Relaxed crystal structures

Cs2NaBP2 (C2/m), relaxed in r2SCAN+rVV10:
{"group": "C2/m", "cell": {"a": 12.623, "b": 5.332, "c": 12.975, "beta": 120.96}, "sites": [["Cs", "4i", 0.3115, 0, 0.402], ["Cs", "4i", 0.488, 0, 0.8201], ["Na", "4i", 0.215, 0, 0.8765], ["B", "2a", 0, 0, 0], ["B", "2c", 0, 0, 0.5], ["P", "4i", 0.0003, 0, 0.3639], ["P", "4i", 0.1637, 0, 0.0739]]}

NaBI4 (Cmcm), relaxed in r2SCAN+rVV10:
{"group": "Cmcm", "cell": {"a": 10.371, "b": 8.039, "c": 10.608}, "sites": [["Na", "4c", 0, 0.6329, 0.25], ["B", "4c", 0, 0.1266, 0.25], ["I", "8f", 0, 0.2943, 0.0787], ["I", "8g", 0.1764, -0.0343, 0.25]]}

NaBI4 (Cmcm), relaxed in r2SCAN+rVV10:
{"group": "Cmcm", "cell": {"a": 8.052, "b": 11.558, "c": 9.301}, "sites": [["Na", "4a", 0, 0, 0], ["B", "4c", 0, 0.3717, 0.25], ["I", "8f", 0, 0.2695, 0.0478], ["I", "8g", 0.2264, 0.492, 0.25]]}

NaBSe3 (Cc), relaxed in r2SCAN+rVV10:
{"group": "Cc", "cell": {"a": 6.17, "b": 12.085, "c": 6.312, "beta": 87.71}, "sites": [["Na", "4a", 0.369, 0.1787, 0.124], ["B", "4a", -0.0135, 0.0062, -0.0025], ["Se", "4a", 0.1827, 0.0408, 0.7386], ["Se", "4a", 0.7423, 0.8932, 0.9392], ["Se", "4a", 0.8606, 0.8423, 0.5884]]}

NaTlB2S6 (P1), relaxed in r2SCAN+rVV10:
{"group": "P1", "cell": {"a": 6.631, "b": 6.649, "c": 5.806, "alpha": 104.57, "beta": 75.59, "gamma": 121.62}, "sites": [["Na", "1a", 0.55, 0.362, 0.124], ["Tl", "1a", 0.1983, 0.6945, 0.7279], ["B", "1a", 0.9358, 0.0713, 1.1117], ["B", "1a", 0.9243, 1.0113, 0.598], ["S", "1a", 0.1438, 0.1831, 0.8285], ["S", "1a", 0.0877, 0.9887, 0.2834], ["S", "1a", 0.6178, 0.808, 1.0403], ["S", "1a", 0.7215, 0.1508, 0.6162], ["S", "1a", 0.7149, 0.6972, 0.6812], ["S", "1a", -0.1113, 0.3236, 0.3145]]}

CsNaB2Se6 (P1), relaxed in r2SCAN+rVV10:
{"group": "P1", "cell": {"a": 7.308, "b": 7.197, "c": 6.23, "alpha": 104.52, "beta": 70.56, "gamma": 120.68}, "sites": [["Na", "1a", 0.55, 0.362, 0.124], ["Cs", "1a", 0.203, 0.6879, 0.6904], ["B", "1a", 0.9301, 0.0695, 0.0894], ["B", "1a", 0.9221, 0.0233, 0.5812], ["Se", "1a", 0.1381, 0.1769, 0.7854], ["Se", "1a", 0.0927, 1.0052, 0.2502], ["Se", "1a", 0.6212, 0.8074, 0.0588], ["Se", "1a", 0.7193, 0.1645, 0.627], ["Se", "1a", 0.7235, 0.7086, 0.6598], ["Se", "1a", 0.8828, 0.326, 0.2774]]}

Na2TlBS3 (Cm), relaxed in r2SCAN+rVV10:
{"group": "Cm", "cell": {"a": 6.249, "b": 10.35, "c": 5.19, "beta": 116.21}, "sites": [["Na", "4b", 0, 0.2001, 0], ["Tl", "2a", 0.2436, 0, 0.6876], ["B", "2a", 0.597, 0, 0.3657], ["S", "2a", 0.772, 0, 0.1646], ["S", "4b", 0.4923, 0.1527, 0.4498]]}

NaTlB2S6 (P-1), relaxed in r2SCAN+rVV10:
{"group": "P-1", "cell": {"a": 6.553, "b": 11.155, "c": 5.802, "alpha": 94.48, "beta": 76.56, "gamma": 95.05}, "sites": [["Na", "2i", 0.3222, 0.8909, 0.7076], ["Tl", "2i", 0.2582, 0.5846, 0.2158], ["B", "2i", 0.8316, 0.7835, 0.7215], ["B", "2i", 0.8341, 0.7468, 0.2176], ["S", "2i", 0.0024, 0.8237, 0.4243], ["S", "2i", -0.0041, 0.7145, 0.9065], ["S", "2i", 0.5851, 0.6789, 0.6828], ["S", "2i", 0.592, 0.8365, 0.2103], ["S", "2i", 0.7161, 0.5968, 0.354], ["S", "2i", 0.7182, 0.9241, 0.8973]]}

NaTlB2S6 (P1), relaxed in r2SCAN+rVV10:
{"group": "P1", "cell": {"a": 6.585, "b": 6.731, "c": 5.789, "alpha": 71.64, "beta": 80.81, "gamma": 117.05}, "sites": [["Na", "1a", 0.185, 0.563, 0.205], ["Tl", "1a", 0.4709, 0.215, 0.7579], ["B", "1a", 0.8198, -0.0418, 0.128], ["B", "1a", -0.1313, 0.9189, 0.6316], ["S", "1a", -0.054, 0.1622, 0.7629], ["S", "1a", 0.0642, 0.0812, 0.2738], ["S", "1a", 0.6995, 0.6137, 0.1882], ["S", "1a", 0.5226, 0.7298, 0.6788], ["S", "1a", -0.0788, 0.674, 0.8417], ["S", "1a", 0.5391, -0.0575, 0.3174]]}
